Relaxed structures from a DFT study of the etch step (*N)SiF3 + H(g) → *NH + SiF3(g) (H• breaking the last Si-N back bond, from the N side; once the site has reacted with 2 HF) on amorphous Si3N4 with 4.3 F and 4.3 NH per nm²

They can include metastable forms, forms that only their symmetry keeps from distorting, and reference structures, such as a clean host or a free molecule. Many lattices were held, and may come from another functional. Learned potentials proposed many of the starting structures, and made any amorphous part.

A slab (7 F, 21 H, 41 N and 31 Si atoms, net moment 1 μB), relaxed in r2SCAN+rVV10 with the first 39 atoms held:
100
Lattice="10.7284 0 0 0.5929 10.8538 0 0 0 25" pbc="T T F"
H 2.188 4.547 6
H 5.754 2.33 6.18
H 10.494 4.261 6.169
H 3.997 7.335 6.398
H 6.981 8.052 6.418
H 3.483 2.948 6.589
H 6.258 10.457 6.727
H 5.228 4.859 6.786
Si 1.007 4.577 6.898
H 1.956 8.568 7.009
H 10.335 1.802 7.179
N 3.734 6.919 7.282
Si 5.192 1.868 7.478
N 3.711 2.662 7.536
N 8.811 6.255 7.483
H 2.967 10.382 7.474
N 5.474 0.144 7.553
H 8.732 0.884 7.606
H 11.187 8.916 7.608
N 0.959 6.191 7.706
Si 7.428 7.49 7.714
N 8.138 0.096 7.828
Si 4.791 5.75 7.882
Si 2.231 7.385 7.867
N 10.335 8.554 8.019
N 1.193 3.546 8.275
Si 10.277 6.88 8.401
N 3.258 10.443 8.433
Si 10.619 2.415 8.501
N 6.178 6.616 8.522
Si 6.697 0.455 8.707
N 6.376 2.136 8.839
Si 2.889 3.427 8.774
Si 9.291 9.658 8.783
Si 8.696 4.95 8.914
N 7.897 8.588 8.904
N 9.094 3.269 8.985
N 3.942 4.813 9.137
N 2.371 7.853 9.543
N 0.531 1.142 9.591
Si 3.491 9.259 9.64
Si 2.248 0.786 9.654
Si 7.465 3.051 9.803
N 9.792 5.972 9.786
N 7.271 4.747 9.858
N 3.044 2.276 10.024
N 4.994 8.63 10
Si 6.658 8.916 10.05
Si 6.445 6.199 10.201
N 9.668 10.43 10.316
N 7.119 10.538 10.351
Si 3.946 5.078 10.826
Si 10.491 0.281 10.924
N 3.42 10.55 10.863
N 7.118 7.556 11.046
Si 1.973 7.059 11.091
N 5.04 6.271 11.23
N 2.306 5.338 11.27
N 7.683 2.536 11.423
Si 10.031 5.797 11.447
Si 8.441 10.32 11.533
Si 3.67 2.453 11.624
N 4.713 3.772 11.579
Si 4.713 7.911 11.596
N 11.113 7.108 11.715
N 10.484 4.14 11.785
N 0.996 9.793 11.773
N 3.06 7.96 12.119
N 4.745 1.255 12.213
N 10.12 1.389 12.179
Si 9.299 2.865 12.193
Si 1.404 4.251 12.318
Si 4.486 10.63 12.251
N 8.98 8.872 12.431
Si 6.439 1.761 12.482
H 5.059 4.067 12.489
N 8.735 6.037 12.54
Si 7.939 7.519 12.513
Si 10.67 8.598 12.49
N 5.436 9.203 12.5
N 2.285 2.799 12.602
N 7.308 0.367 12.874
Si 2.206 9.284 12.902
H 10.626 1.196 13.038
H 8.716 5.449 13.364
H 5.627 9.068 13.489
N 3.288 10.46 13.544
H 2.483 2.748 13.6
F 6.282 2.747 13.727
F 8.924 3.194 13.712
H 7.605 0.091 13.797
F 1.343 4.933 13.771
F 7.047 7.532 13.842
N 0.933 8.706 13.928
H 1.041 7.941 14.582
Si 2.358 0.395 14.977
F 0.925 1.065 14.982
F 3.38 1.581 15.198
H 6.112 10.566 15.282
F 3.011 10.325 16.246

A slab (7 F, 21 H, 41 N and 31 Si atoms, net moment 1 μB), relaxed in r2SCAN+rVV10 with the first 39 atoms held:
100
Lattice="10.7284 0 0 0.5929 10.8538 0 0 0 25" pbc="T T F"
H 2.188 4.547 6
H 5.754 2.33 6.18
H 10.494 4.261 6.169
H 3.997 7.335 6.398
H 6.981 8.052 6.418
H 3.483 2.948 6.589
H 6.258 10.457 6.727
H 5.228 4.859 6.786
Si 1.007 4.577 6.898
H 1.956 8.568 7.009
H 10.335 1.802 7.179
N 3.734 6.919 7.282
Si 5.192 1.868 7.478
N 3.711 2.662 7.536
N 8.811 6.255 7.483
H 2.967 10.382 7.474
N 5.474 0.144 7.553
H 8.732 0.884 7.606
H 11.187 8.916 7.608
N 0.959 6.191 7.706
Si 7.428 7.49 7.714
N 8.138 0.096 7.828
Si 4.791 5.75 7.882
Si 2.231 7.385 7.867
N 10.335 8.554 8.019
N 1.193 3.546 8.275
Si 10.277 6.88 8.401
N 3.258 10.443 8.433
Si 10.619 2.415 8.501
N 6.178 6.616 8.522
Si 6.697 0.455 8.707
N 6.376 2.136 8.839
Si 2.889 3.427 8.774
Si 9.291 9.658 8.783
Si 8.696 4.95 8.914
N 7.897 8.588 8.904
N 9.094 3.269 8.985
N 3.942 4.813 9.137
N 2.371 7.853 9.543
N 0.531 1.142 9.592
Si 3.491 9.259 9.64
Si 2.248 0.786 9.655
Si 7.465 3.051 9.803
N 9.792 5.972 9.787
N 7.272 4.747 9.859
N 3.045 2.276 10.024
N 4.994 8.63 10
Si 6.658 8.916 10.05
Si 6.445 6.199 10.201
N 9.669 10.428 10.317
N 7.12 10.537 10.352
Si 3.946 5.077 10.826
Si 10.491 0.281 10.924
N 3.42 10.549 10.864
N 7.119 7.556 11.047
Si 1.973 7.058 11.091
N 5.041 6.27 11.23
N 2.306 5.337 11.271
N 7.684 2.538 11.424
Si 10.03 5.797 11.447
Si 8.443 10.318 11.535
Si 3.67 2.452 11.626
N 4.712 3.772 11.582
Si 4.712 7.91 11.595
N 11.113 7.107 11.716
N 10.483 4.141 11.788
N 0.995 9.795 11.779
N 3.06 7.958 12.119
N 4.745 1.254 12.216
N 10.119 1.389 12.179
Si 9.298 2.865 12.195
Si 1.405 4.25 12.319
Si 4.485 10.629 12.253
N 8.981 8.871 12.436
Si 6.439 1.76 12.484
H 5.061 4.069 12.49
N 8.736 6.037 12.544
Si 7.939 7.518 12.515
Si 10.671 8.596 12.491
N 5.435 9.202 12.499
N 2.285 2.797 12.603
N 7.312 0.367 12.873
Si 2.207 9.28 12.902
H 10.619 1.191 13.04
H 8.72 5.448 13.368
H 5.629 9.063 13.487
N 3.288 10.459 13.544
H 2.484 2.75 13.601
F 6.283 2.744 13.73
F 8.923 3.192 13.715
H 7.603 0.088 13.798
F 1.347 4.93 13.774
F 7.045 7.531 13.843
N 0.938 8.694 13.929
H 1.055 7.913 14.563
Si 2.343 0.386 14.979
F 0.895 1.025 14.978
F 3.34 1.591 15.21
H 6.052 10.635 15.154
F 3.014 10.313 16.245

A slab (7 F, 21 H, 41 N and 31 Si atoms, net moment 1 μB), relaxed in r2SCAN+rVV10 with the first 39 atoms held:
100
Lattice="10.7284 0 0 0.5929 10.8538 0 0 0 25" pbc="T T F"
H 2.188 4.547 6
H 5.754 2.33 6.18
H 10.494 4.261 6.169
H 3.997 7.335 6.398
H 6.981 8.052 6.418
H 3.483 2.948 6.589
H 6.258 10.457 6.727
H 5.228 4.859 6.786
Si 1.007 4.577 6.898
H 1.956 8.568 7.009
H 10.335 1.802 7.179
N 3.734 6.919 7.282
Si 5.192 1.868 7.478
N 3.711 2.662 7.536
N 8.811 6.255 7.483
H 2.967 10.382 7.474
N 5.474 0.144 7.553
H 8.732 0.884 7.606
H 11.187 8.916 7.608
N 0.959 6.191 7.706
Si 7.428 7.49 7.714
N 8.138 0.096 7.828
Si 4.791 5.75 7.882
Si 2.231 7.385 7.867
N 10.335 8.554 8.019
N 1.193 3.546 8.275
Si 10.277 6.88 8.401
N 3.258 10.443 8.433
Si 10.619 2.415 8.501
N 6.178 6.616 8.522
Si 6.697 0.455 8.707
N 6.376 2.136 8.839
Si 2.889 3.427 8.774
Si 9.291 9.658 8.783
Si 8.696 4.95 8.914
N 7.897 8.588 8.904
N 9.094 3.269 8.985
N 3.942 4.813 9.137
N 2.371 7.853 9.543
N 0.54 1.156 9.597
Si 3.49 9.261 9.639
Si 2.26 0.79 9.653
Si 7.462 3.051 9.805
N 9.79 5.976 9.789
N 7.269 4.748 9.857
N 3.089 2.257 10.004
N 4.991 8.636 10.007
Si 6.657 8.91 10.05
Si 6.438 6.198 10.201
N 9.674 10.444 10.311
N 7.119 10.534 10.344
Si 3.935 5.08 10.828
Si 10.491 0.314 10.923
N 3.401 10.541 10.873
N 7.114 7.55 11.045
Si 1.978 7.057 11.092
N 5.027 6.277 11.226
N 2.301 5.339 11.279
N 7.678 2.549 11.427
Si 10.024 5.799 11.45
Si 8.438 10.332 11.519
Si 3.658 2.447 11.64
N 4.668 3.786 11.62
Si 4.705 7.916 11.603
N 11.115 7.113 11.71
N 10.477 4.153 11.797
N 0.961 9.821 11.805
N 3.043 7.973 12.127
N 4.764 1.254 12.198
N 10.177 1.435 12.174
Si 9.302 2.883 12.198
Si 1.402 4.261 12.346
Si 4.496 10.637 12.253
Si 10.648 8.597 12.438
N 8.97 8.873 12.396
Si 6.449 1.768 12.491
H 4.993 4.079 12.537
Si 7.928 7.522 12.515
N 5.447 9.203 12.503
N 2.273 2.816 12.594
N 8.738 6.05 12.552
N 7.36 0.393 12.872
Si 2.215 9.341 12.88
H 10.231 1.008 13.098
H 1.795 2.075 13.097
H 8.732 5.471 13.383
H 5.639 9.056 13.49
N 3.26 10.545 13.482
F 6.275 2.747 13.736
F 8.913 3.178 13.717
H 7.521 0 13.79
F 1.302 5.016 13.76
F 7.039 7.541 13.842
N 0.934 8.638 13.946
H 1.144 7.719 14.335
H 3.442 10.629 14.474
F 10.614 0.256 14.769
F 9.474 9.322 15.315
Si 10.99 9.757 15.651
F 10.773 10.446 17.095

A slab (7 F, 21 H, 41 N and 31 Si atoms, net moment 1 μB), relaxed in r2SCAN+rVV10 with the first 39 atoms held:
100
Lattice="10.7284 0 0 0.5929 10.8538 0 0 0 25" pbc="T T F"
H 2.188 4.547 6
H 5.754 2.33 6.18
H 10.494 4.261 6.169
H 3.997 7.335 6.398
H 6.981 8.052 6.418
H 3.483 2.948 6.589
H 6.258 10.457 6.727
H 5.228 4.859 6.786
Si 1.007 4.577 6.898
H 1.956 8.568 7.009
H 10.335 1.802 7.179
N 3.734 6.919 7.282
Si 5.192 1.868 7.478
N 3.711 2.662 7.536
N 8.811 6.255 7.483
H 2.967 10.382 7.474
N 5.474 0.144 7.553
H 8.732 0.884 7.606
H 11.187 8.916 7.608
N 0.959 6.191 7.706
Si 7.428 7.49 7.714
N 8.138 0.096 7.828
Si 4.791 5.75 7.882
Si 2.231 7.385 7.867
N 10.335 8.554 8.019
N 1.193 3.546 8.275
Si 10.277 6.88 8.401
N 3.258 10.443 8.433
Si 10.619 2.415 8.501
N 6.178 6.616 8.522
Si 6.697 0.455 8.707
N 6.376 2.136 8.839
Si 2.889 3.427 8.774
Si 9.291 9.658 8.783
Si 8.696 4.95 8.914
N 7.897 8.588 8.904
N 9.094 3.269 8.985
N 3.942 4.813 9.137
N 2.371 7.853 9.543
N 0.531 1.143 9.592
Si 3.491 9.26 9.64
Si 2.248 0.787 9.654
Si 7.465 3.05 9.804
N 9.792 5.972 9.787
N 7.272 4.747 9.86
N 3.045 2.276 10.025
N 4.994 8.631 10
Si 6.659 8.916 10.05
Si 6.445 6.199 10.201
N 9.67 10.429 10.317
N 7.12 10.537 10.35
Si 3.945 5.077 10.826
Si 10.493 0.281 10.925
N 3.418 10.55 10.864
N 7.117 7.557 11.048
Si 1.973 7.058 11.091
N 5.04 6.27 11.23
N 2.306 5.337 11.271
N 7.683 2.533 11.423
Si 10.03 5.797 11.448
Si 8.443 10.321 11.534
Si 3.67 2.452 11.627
N 4.712 3.772 11.581
Si 4.713 7.91 11.595
N 11.113 7.107 11.717
N 10.483 4.14 11.788
N 0.995 9.795 11.778
N 3.061 7.958 12.119
N 4.744 1.254 12.218
N 10.125 1.39 12.178
Si 9.299 2.863 12.196
Si 1.404 4.25 12.32
Si 4.485 10.629 12.251
N 8.98 8.872 12.435
Si 6.439 1.759 12.487
H 5.062 4.069 12.489
N 8.736 6.037 12.544
Si 7.938 7.519 12.515
Si 10.67 8.597 12.492
N 5.436 9.202 12.5
N 2.286 2.799 12.605
N 7.322 0.374 12.875
Si 2.207 9.281 12.903
H 10.608 1.182 13.047
H 8.72 5.449 13.368
H 5.616 9.062 13.491
N 3.289 10.457 13.544
H 2.483 2.752 13.603
F 6.28 2.746 13.73
F 8.922 3.191 13.714
H 7.536 0.035 13.8
F 1.345 4.93 13.774
F 7.046 7.533 13.845
N 0.936 8.698 13.929
H 1.05 7.921 14.57
Si 2.359 0.385 14.981
F 0.924 1.052 14.983
F 3.381 1.568 15.217
H 5.971 10.302 15.432
F 3.011 10.305 16.243
